Relaxed structures: amorphous Al55B26Si19 oxynitride with 5% N

A learned potential made each cell by melting and quenching, and DFT then relaxed it at 0 K.

A cell of the glass, with its volume free (Al21B10N3O56Si7), relaxed in r2SCAN+rVV10:
97
Lattice="10.3703 0 0 0 10.3703 0 0 0 10.3703" pbc="T T T"
O 4.034 5.787 0.141
O 1.746 10.317 0.181
O 4.879 2.165 0.31
O 10.163 2.296 0.497
Al 4.18 3.999 0.487
N 9.02 5.643 0.706
O 8.003 7.875 0.691
O 6.39 5.955 0.887
O 2.582 3.672 1.009
Al 0.642 0.982 1.112
B 7.857 6.517 1.075
B 5.275 2.334 1.645
O 6.745 10.098 1.639
O 4.371 9.692 1.718
Al 2.68 9.763 1.687
O 5.43 3.688 1.907
B 5.472 0.054 1.952
O 9.98 10.288 2.027
O 2.083 1.148 2.149
B 1.934 4.125 2.108
O 1.246 5.333 2.099
O 1.52 8.604 2.317
Al 9.686 5.509 2.442
O 5.326 1.356 2.54
Al 8.228 10.344 2.479
Al 6.435 5.05 2.626
O 7.823 6.275 2.688
O 3.385 7.128 3.029
Al 1.72 6.735 3.099
Si 0.023 8.864 3.107
O 8.699 8.805 3.215
B 2.123 1.956 3.278
N 2.007 3.365 3.349
O 9.533 3.984 3.282
O 10.358 7.111 3.285
O 8.173 1.185 3.73
O 5.05 5.25 3.788
O 5.838 7.691 3.847
Si 4.549 6.802 4.039
Al 8.532 2.883 4.127
Al 7.546 7.834 4.124
O 7.126 4.097 4.186
O 2.155 1.281 4.441
N 0.551 9.612 4.584
O 1.822 5.717 4.778
B 1.379 0.306 4.971
Si 1.998 4.052 4.993
O 7.234 9.367 5.074
Al 5.127 3.941 5.165
Al 8.236 0.475 5.546
O 5.833 2.387 5.533
O 8.065 6.786 5.502
O 3.473 3.849 5.576
Al 7.466 5.122 5.606
O 4.029 6.826 5.586
O 8.918 2.192 5.762
O 4.369 10.184 5.932
O 0.95 3.559 6.112
Al 5.952 9.553 6.214
Al 2.26 6.74 6.264
O 1.619 0.361 6.385
O 5.896 5.099 6.391
Al 0.526 9.005 6.423
O 8.891 4.681 6.504
O 0.444 7.178 6.459
O 2.391 8.503 6.515
B 5.999 1.813 6.733
O 9.27 9.841 6.709
O 6.83 0.656 6.788
Al 9.306 6.415 6.787
Si 3.05 9.969 6.768
Al 9.832 3.187 6.924
Al 4.852 6.35 7.128
O 5.694 8.075 7.244
O 3.168 6.16 7.774
O 5.486 2.248 7.892
O 9.683 1.737 8.297
O 0.663 9.352 8.384
O 3.196 10.185 8.363
Al 9.505 10.312 8.375
O 9.019 6.589 8.488
B 6.109 7.874 8.562
O 9.69 4.065 8.874
O 5.706 6.589 8.898
O 6.743 8.808 9.236
Si 2.053 9.411 9.236
Al 6.066 2.702 9.409
Al 2.652 6.388 9.491
Si 9.247 2.672 9.62
O 5.524 4.354 9.636
Si 9.797 5.653 9.581
O 1.022 5.865 9.573
O 2.672 8.086 9.841
O 8.737 9.816 9.838
O 7.692 2.511 9.914
B 5.508 5.741 10.097
B 7.849 8.806 10.108

A cell of the glass, with its volume free (Al21B10N3O56Si7), relaxed in r2SCAN+rVV10:
97
Lattice="10.3141 0 0 0 10.3141 0 0 0 10.3141" pbc="T T T"
O 1.553 0.211 0.059
Al 4.524 7.85 0.201
Al 3.228 5.234 0.311
Al 1.78 8.748 0.429
O 3.645 9.434 0.384
O 9.271 5.321 0.549
O 6.344 1.299 0.795
Al 0.591 1.379 0.948
O 8.77 8.141 0.941
O 5.788 8.843 1.07
O 4.675 6.291 1.238
O 3.8 1.42 1.285
Al 7.163 2.848 1.281
Al 4.851 0.017 1.49
O 9.65 0.421 1.623
O 3.335 4.02 1.585
Al 9.029 6.52 1.7
Al 7.268 8.48 1.794
O 6.211 4.169 1.863
O 7.243 6.676 2.127
Si 3.057 2.561 2.197
Si 5.904 5.686 2.163
O 1.659 8.357 2.164
O 1.51 2.137 2.253
O 8.44 2.739 2.394
O 10.058 6.677 3.036
N 7.52 9.833 2.985
Si 9.141 0.015 3.052
O 5.083 0.061 3.282
Si 0.684 7.939 3.355
B 9.098 2.68 3.531
B 6.441 0.145 3.621
O 3.757 2.465 3.772
O 5.53 5.987 3.783
O 10.042 9.213 3.792
O 9.173 1.331 4.139
O 3.231 5.499 4.137
B 4.17 6.436 4.088
O 9.656 3.644 4.256
O 4.12 7.747 4.354
O 6.51 1.071 4.664
Al 3.472 3.934 4.84
O 7.88 5.14 4.764
O 1.412 7.627 4.818
Al 4.566 1.117 4.892
B 9.167 4.767 4.915
O 7.229 8.019 5.103
Al 6.729 6.323 5.221
O 3.209 10.185 5.423
Al 2.933 8.352 5.458
Al 8.054 1.177 5.57
O 2.088 3.502 5.739
O 4.881 4.001 5.843
O 10.05 5.357 5.763
B 8.215 8.511 5.872
O 8.243 9.899 6.313
Al 0.512 7.622 6.424
O 9.14 7.749 6.47
O 1.331 1.462 6.735
N 4.803 1.729 6.7
O 8.325 2.387 6.69
B 1.512 2.814 6.686
Si 2.246 0.159 6.79
B 5.207 3.102 6.823
O 5.963 6.453 6.815
O 1.378 9.133 6.759
O 3.459 7.576 7.008
Al 0.026 5.04 7.405
Al 5.174 8.007 7.399
N 5.707 9.715 7.415
O 1.118 6.43 7.618
B 4.831 0.574 7.691
O 0.935 3.549 7.765
O 6.036 3.686 7.865
O 3.297 0.142 8.028
Al 7.44 9.911 7.981
Al 7.665 2.915 8.171
O 8.864 4.595 8.261
Al 5.637 5.561 8.403
Al 2.738 6.564 8.379
O 7.287 1.194 8.842
O 3.915 5.247 8.866
O 5.211 7.393 9.005
O 8.415 9.033 9.087
O 4.987 1.041 9.202
O 2.692 2.456 9.35
Si 1.372 3.332 9.42
O 6.916 5.715 9.607
B 6.219 1.197 9.73
Al 3.158 0.827 9.822
Si 8.248 4.877 9.753
O 0.307 8.299 9.83
O 1.631 4.848 9.894
O 7.734 3.322 9.995
B 9.32 8.55 9.966
O 0.131 2.601 10.11
O 2.77 7.206 10.094

A cell of the glass, with its volume free (Al21B10N3O56Si7), relaxed in r2SCAN+rVV10:
97
Lattice="10.2561 0 0 0 10.2561 0 0 0 10.2561" pbc="T T T"
Al 5.09 0.631 0.219
O 2.892 3.912 0.165
Al 0.937 4.279 0.17
O 9.462 5.116 0.243
B 10.094 9.637 0.243
O 0.293 8.296 0.432
B 3.777 4.902 0.545
Al 7.538 9.08 0.689
O 6.21 1.928 0.773
O 8.996 10.089 0.777
O 0.515 2.589 0.934
O 7.571 3.882 0.987
O 3.604 1.063 1.057
O 6.375 6.404 1.158
O 5.798 9.52 1.244
B 8.609 4.715 1.322
O 2.237 7.295 1.45
O 4.416 4.745 1.71
B 1.119 8.094 1.803
O 1.211 4.69 2.052
Al 6.429 2.879 2.326
Si 5.471 5.8 2.392
O 1.474 9.34 2.37
O 7.711 8.511 2.473
Si 3.664 1.361 2.595
Al 1.015 2.9 2.575
N 8.901 5.157 2.645
O 0.09 7.314 2.588
Al 5.949 8.726 2.815
Si 0.239 5.672 2.924
O 5.13 7.186 3.124
O 4.988 2.111 3.217
O 2.603 2.451 3.228
O 6.336 4.634 3.163
O 7.711 2.286 3.287
B 2.429 9.25 3.385
O 3.455 10.227 3.447
Al 8.854 7.872 3.638
O 0.024 2.495 3.887
Al 7.766 5.062 4.118
O 2.415 8.267 4.277
O 0.617 5.667 4.446
Si 8.777 2.463 4.452
O 4.095 4.797 4.508
O 6.029 9.365 4.498
O 7.56 6.797 4.561
Al 3.708 3.129 4.69
O 9.553 8.435 5.098
O 8.587 1.133 5.408
N 8.41 3.892 5.356
Al 6.377 7.829 5.447
Al 5.255 0.423 5.491
O 2.259 3.506 5.736
O 4.727 2.114 5.843
Al 1.484 5.098 5.786
Al 4.307 5.695 5.949
O 4.768 7.397 5.901
Al 3.066 8.06 5.868
O 3.824 9.789 6.106
O 2.629 6.312 6.382
B 9.073 4.395 6.524
B 9.233 0.933 6.567
B 2.698 0.052 6.718
O 5.737 5.105 6.714
Al 9.167 8.338 6.731
O 0.176 4.399 6.764
O 6.337 0.455 6.867
O 7.325 8.223 6.948
O 1.804 9.203 6.873
Al 1.351 2.676 7.025
O 2.488 1.277 7.097
O 10.222 1.637 7.054
O 8.832 10.047 7.354
O 8.316 5.027 7.52
Al 4.885 2.24 7.714
Si 7.201 9.73 7.746
Si 6.738 4.785 7.885
O 3.755 3.51 8.211
O 10.075 7.789 8.168
O 6.432 3.234 8.394
Al 1.231 8.926 8.512
O 4.749 0.967 8.846
N 1.366 3.121 8.84
B 2.738 3.42 9.069
O 6.535 5.753 9.165
O 2.647 8.226 9.186
O 8.776 2.102 9.28
O 7.001 9.631 9.298
O 0.607 0.06 9.531
Al 0.176 1.863 9.564
O 1.237 6.009 9.697
Al 9.784 6.796 9.726
Al 7.333 2.682 9.894
O 3.854 6.053 10.077
Si 2.523 6.967 10.14
O 8.063 7.366 10.137
B 6.973 6.471 10.211
